Relaxed structures from a DFT study of interstitial F at the 1/2⟨111⟩ screw dislocation in W (Im-3m)

They can include metastable forms and reference structures, such as a clean host or a free molecule. Learned potentials proposed many of the starting structures, and made any amorphous part.

The defect in the perfect supercell (FW216), relaxed in PBEsol with the first 24 atoms held:
217
Lattice="20.6059 0 -0.9107 11.5908 20.0759 0 0 0 8.1959" pbc="T T T"
W 11.591 11.153 0
W 23.182 13.384 0
W 10.303 8.923 0.911
W 6.439 11.153 0.911
W 18.03 13.384 0.911
W 21.894 15.615 0.911
W 9.015 11.153 1.821
W 20.606 13.384 1.821
W 11.591 11.153 2.732
W 23.182 13.384 2.732
W 10.303 8.923 3.643
W 6.439 11.153 3.643
W 18.03 13.384 3.643
W 21.894 15.615 3.643
W 9.015 11.153 4.553
W 20.606 13.384 4.553
W 11.591 11.153 5.464
W 23.182 13.384 5.464
W 10.303 8.923 6.375
W 6.439 11.153 6.375
W 18.03 13.384 6.375
W 21.894 15.615 6.375
W 9.015 11.153 7.285
W 20.606 13.384 7.285
W 3.917 2.217 0.006
W 11.585 2.231 -0.002
W 7.732 4.463 -0.001
W 15.441 4.463 0.002
W 3.872 6.698 0.002
W 11.587 6.694 -0.001
W 19.303 6.744 0.011
W 7.729 8.924 0
W 15.448 8.928 0
W 23.186 8.933 -0.002
W 19.316 11.163 0.001
W 7.726 13.38 0
W 15.454 13.382 0.001
W 11.591 15.607 0.001
W 19.321 15.611 0.001
W 27.041 15.606 -0.001
W 15.463 17.833 0
W 23.18 17.842 -0.001
W 11.604 20.028 0.015
W 19.328 20.071 0
W 27.031 20.069 0
W 19.168 2.16 0.15
W 6.46 2.228 0.914
W 14.151 2.23 0.907
W 2.587 4.46 0.912
W 10.301 4.462 0.91
W 18.019 4.477 0.906
W 6.443 6.694 0.91
W 14.159 6.697 0.909
W 21.912 6.73 0.933
W 18.018 8.943 0.914
W 14.164 11.155 0.911
W 21.895 11.16 0.911
W 10.303 13.38 0.911
W 25.757 13.382 0.912
W 14.169 15.609 0.911
W 10.302 17.829 0.915
W 18.037 17.839 0.91
W 25.751 17.837 0.912
W 29.595 20.043 0.929
W 14.184 20.052 0.922
W 21.893 20.073 0.91
W 9.017 2.23 1.821
W 16.692 2.228 1.831
W 5.158 4.459 1.82
W 12.871 4.465 1.819
W 20.604 4.463 1.826
W 9.015 6.694 1.821
W 16.734 6.702 1.818
W 5.155 8.925 1.821
W 12.876 8.925 1.82
W 20.603 8.935 1.823
W 16.738 11.157 1.822
W 24.471 11.156 1.821
W 12.877 13.381 1.822
W 9.014 15.606 1.823
W 16.745 15.609 1.821
W 24.468 15.611 1.822
W 12.885 17.832 1.826
W 20.608 17.842 1.821
W 28.319 17.82 1.824
W 16.756 20.068 1.823
W 24.462 20.07 1.819
W 1.31 2.207 1.855
W 3.876 2.226 2.735
W 11.586 2.23 2.731
W 19.29 2.214 2.73
W 7.73 4.465 2.733
W 15.439 4.466 2.728
W 3.868 6.696 2.733
W 11.588 6.694 2.731
W 19.311 6.707 2.733
W 7.73 8.924 2.732
W 15.447 8.926 2.733
W 23.188 8.932 2.734
W 19.317 11.161 2.734
W 7.726 13.38 2.733
W 15.454 13.383 2.733
W 11.591 15.607 2.734
W 19.321 15.611 2.732
W 27.042 15.608 2.734
W 15.463 17.835 2.733
W 23.179 17.842 2.732
W 11.595 20.053 2.743
W 19.325 20.07 2.732
W 27.03 20.066 2.732
W 10.303 -0.002 3.642
W 6.451 2.23 3.639
W 14.141 2.232 3.639
W 2.587 4.466 3.642
W 10.302 4.462 3.641
W 18.013 4.475 3.632
W 6.442 6.694 3.642
W 14.159 6.697 3.641
W 21.895 6.704 3.64
W 18.025 8.934 3.643
W 14.165 11.155 3.643
W 21.894 11.159 3.642
W 10.303 13.38 3.643
W 25.757 13.383 3.644
W 14.167 15.607 3.642
W 10.299 17.83 3.647
W 18.038 17.838 3.641
W 25.749 17.838 3.645
W 29.594 20.036 3.632
W 14.175 20.063 3.64
W 1.29 2.227 4.55
W 16.701 2.223 4.534
W 20.596 4.492 4.518
W 16.736 6.703 4.548
W 9.018 2.23 4.551
W 5.158 4.463 4.551
W 12.871 4.465 4.552
W 9.015 6.694 4.552
W 5.156 8.925 4.551
W 12.876 8.925 4.554
W 20.607 8.936 4.55
W 16.738 11.157 4.553
W 24.471 11.157 4.553
W 12.878 13.38 4.554
W 9.013 15.605 4.555
W 16.745 15.609 4.554
W 24.467 15.611 4.554
W 12.883 17.834 4.558
W 20.609 17.842 4.553
W 28.325 17.831 4.557
W 16.755 20.066 4.551
W 24.461 20.072 4.553
W 19.184 2.141 5.314
W 3.906 2.225 5.441
W 11.585 2.231 5.465
W 7.731 4.462 5.463
W 15.44 4.468 5.46
W 3.866 6.698 5.464
W 11.587 6.694 5.464
W 19.306 6.715 5.453
W 7.729 8.925 5.464
W 15.449 8.928 5.463
W 23.191 8.94 5.458
W 19.316 11.159 5.465
W 7.726 13.38 5.465
W 15.454 13.383 5.465
W 11.592 15.606 5.466
W 19.32 15.611 5.464
W 27.042 15.609 5.466
W 15.468 17.824 5.459
W 23.179 17.842 5.465
W 11.596 20.061 5.468
W 19.325 20.072 5.462
W 27.032 20.066 5.463
W 6.452 2.228 6.375
W 14.155 2.23 6.371
W 2.582 4.473 6.372
W 10.302 4.463 6.373
W 17.994 4.495 6.359
W 6.442 6.696 6.373
W 14.16 6.696 6.373
W 21.91 6.743 6.368
W 18.024 8.935 6.376
W 14.165 11.154 6.375
W 21.896 11.162 6.373
W 10.302 13.379 6.375
W 25.757 13.382 6.375
W 14.168 15.606 6.376
W 10.297 17.832 6.373
W 18.04 17.835 6.373
W 25.751 17.839 6.377
W 14.207 20.037 6.364
W 21.894 20.073 6.374
W 29.607 20.055 6.381
F 20.319 2.806 6.831
W 1.53 2.141 7.217
W 9.021 2.23 7.283
W 16.717 2.23 7.277
W 5.161 4.464 7.282
W 12.872 4.463 7.283
W 9.016 6.694 7.284
W 16.729 6.703 7.28
W 5.155 8.926 7.285
W 12.875 8.925 7.285
W 20.605 8.949 7.286
W 16.739 11.158 7.284
W 24.472 11.158 7.287
W 12.877 13.38 7.287
W 9.013 15.607 7.288
W 16.745 15.608 7.286
W 24.467 15.612 7.286
W 12.883 17.828 7.289
W 20.61 17.841 7.285
W 28.327 17.834 7.289
W 16.766 20.062 7.284
W 24.462 20.072 7.284
W 20.649 4.714 7.35

The defect in the perfect supercell (FW216), relaxed in PBEsol with the first 24 atoms held:
217
Lattice="20.6059 0 -0.9107 11.5908 20.0759 0 0 0 8.1959" pbc="T T T"
W 7.727 8.923 0
W 23.182 13.384 0
W 19.318 15.615 0
W 6.439 11.153 0.911
W 25.757 13.384 0.911
W 21.894 15.615 0.911
W 9.015 11.153 1.821
W 20.606 17.845 1.821
W 7.727 8.923 2.732
W 23.182 13.384 2.732
W 19.318 15.615 2.732
W 6.439 11.153 3.643
W 25.757 13.384 3.643
W 21.894 15.615 3.643
W 9.015 11.153 4.553
W 20.606 17.845 4.553
W 7.727 8.923 5.464
W 23.182 13.384 5.464
W 19.318 15.615 5.464
W 6.439 11.153 6.375
W 25.757 13.384 6.375
W 21.894 15.615 6.375
W 9.015 11.153 7.285
W 20.606 17.845 7.285
W 7.729 0 0
W 3.875 2.229 0.001
W 11.57 2.232 -0.004
W 19.349 2.222 -0.035
W 7.729 4.462 -0.001
W 15.437 4.465 0.005
W 11.584 6.697 0.002
W 19.333 6.731 -0.018
W 15.448 8.939 0.004
W 23.188 8.928 -0.001
W 11.589 11.157 0
W 19.321 11.164 -0.001
W 7.727 13.381 0
W 15.455 13.386 0
W 11.589 15.609 -0.001
W 27.045 15.611 0
W 15.462 17.84 -0.001
W 23.177 17.84 0
W 27.023 20.042 -0.023
W 18.018 4.626 0.762
W 6.445 2.231 0.91
W 14.117 2.218 0.899
W 2.59 4.46 0.905
W 10.297 4.466 0.911
W 6.441 6.695 0.91
W 14.159 6.704 0.909
W 21.907 6.699 0.908
W 10.301 8.926 0.911
W 18.03 8.941 0.909
W 14.163 11.158 0.912
W 21.898 11.16 0.912
W 10.302 13.382 0.912
W 18.032 13.388 0.911
W 14.169 15.611 0.911
W 10.308 17.839 0.912
W 18.035 17.843 0.911
W 25.75 17.836 0.912
W 14.18 20.066 0.909
W 21.886 20.073 0.91
W 29.627 20.066 0.909
W 16.552 2.068 1.758
W 1.315 2.227 1.811
W 9.012 2.232 1.823
W 5.159 4.462 1.821
W 12.864 4.466 1.825
W 20.654 4.474 1.807
W 9.013 6.695 1.822
W 16.73 6.716 1.827
W 5.154 8.925 1.821
W 12.874 8.93 1.823
W 20.612 8.934 1.817
W 16.741 11.162 1.823
W 24.472 11.155 1.822
W 12.878 13.385 1.822
W 20.607 13.388 1.822
W 9.016 15.609 1.821
W 16.745 15.614 1.821
W 24.467 15.609 1.82
W 12.891 17.827 1.815
W 28.332 17.835 1.819
W 16.751 20.072 1.821
W 24.448 20.063 1.82
F 18.04 3.309 2.28
W 7.729 -0.001 2.732
W 3.879 2.228 2.732
W 11.578 2.231 2.732
W 7.728 4.464 2.732
W 15.41 4.478 2.746
W 3.869 6.695 2.731
W 11.586 6.697 2.734
W 19.329 6.716 2.724
W 15.45 8.935 2.736
W 23.187 8.928 2.729
W 11.589 11.156 2.733
W 19.32 11.163 2.731
W 7.727 13.381 2.732
W 15.455 13.387 2.731
W 11.592 15.609 2.732
W 27.044 15.609 2.732
W 15.464 17.837 2.732
W 23.176 17.839 2.734
W 11.631 20.035 2.726
W 27.01 20.037 2.737
W 19.516 2.058 2.797
W 10.298 -0.002 3.643
W 6.446 2.231 3.641
W 2.592 4.465 3.639
W 10.298 4.464 3.643
W 6.442 6.694 3.642
W 14.153 6.701 3.646
W 21.902 6.703 3.645
W 10.299 8.926 3.642
W 18.033 8.94 3.644
W 14.162 11.162 3.641
W 21.897 11.159 3.641
W 10.302 13.383 3.644
W 18.031 13.389 3.642
W 14.17 15.608 3.644
W 10.304 17.834 3.646
W 18.035 17.843 3.643
W 25.747 17.828 3.648
W 14.191 20.061 3.643
W 29.616 20.065 3.644
W 14.141 2.23 3.652
W 18.039 4.628 3.794
W 20.622 4.463 4.549
W 20.614 8.938 4.549
W 1.343 2.215 4.564
W 9.011 2.231 4.554
W 16.712 2.223 4.59
W 5.159 4.464 4.553
W 12.868 4.462 4.559
W 9.013 6.695 4.553
W 16.728 6.733 4.572
W 5.154 8.925 4.553
W 12.873 8.93 4.555
W 16.741 11.165 4.554
W 24.472 11.156 4.553
W 12.877 13.384 4.555
W 20.608 13.388 4.554
W 9.014 15.61 4.554
W 16.745 15.613 4.554
W 24.468 15.611 4.554
W 12.888 17.835 4.552
W 28.328 17.839 4.554
W 16.754 20.071 4.555
W 24.46 20.07 4.555
W 7.729 -0.001 5.464
W 3.888 2.229 5.468
W 11.581 2.231 5.464
W 19.322 2.232 5.467
W 7.727 4.462 5.465
W 15.435 4.471 5.473
W 3.871 6.696 5.462
W 11.584 6.697 5.466
W 19.341 6.737 5.474
W 15.44 8.948 5.466
W 23.189 8.929 5.463
W 11.589 11.155 5.464
W 19.319 11.164 5.462
W 7.727 13.382 5.464
W 15.454 13.386 5.464
W 11.591 15.611 5.465
W 27.046 15.609 5.466
W 15.461 17.84 5.465
W 23.178 17.842 5.466
W 11.617 20.041 5.488
W 27.036 20.069 5.467
W 6.443 2.231 6.375
W 14.151 2.23 6.374
W 2.587 4.462 6.371
W 10.299 4.466 6.373
W 18.032 4.494 6.376
W 6.441 6.694 6.374
W 14.156 6.705 6.379
W 21.905 6.702 6.371
W 10.3 8.925 6.375
W 18.031 8.941 6.375
W 14.163 11.16 6.376
W 21.898 11.159 6.373
W 10.301 13.383 6.375
W 18.031 13.389 6.375
W 14.169 15.611 6.374
W 10.303 17.838 6.376
W 18.035 17.843 6.375
W 25.752 17.835 6.371
W 14.181 20.069 6.376
W 21.889 20.073 6.374
W 29.621 20.064 6.375
W 1.305 2.229 7.288
W 9.014 2.231 7.285
W 16.738 2.232 7.281
W 5.158 4.465 7.287
W 12.868 4.463 7.287
W 20.628 4.468 7.275
W 9.013 6.694 7.286
W 16.721 6.738 7.275
W 5.154 8.925 7.285
W 12.872 8.928 7.287
W 20.62 8.947 7.282
W 16.743 11.164 7.287
W 24.471 11.156 7.285
W 12.878 13.385 7.286
W 20.607 13.388 7.285
W 9.014 15.611 7.285
W 16.744 15.613 7.285
W 24.468 15.611 7.286
W 12.886 17.834 7.289
W 28.332 17.839 7.285
W 16.751 20.071 7.287
W 24.458 20.072 7.284
W 3.87 6.695 8.194
W 11.601 20.068 8.192
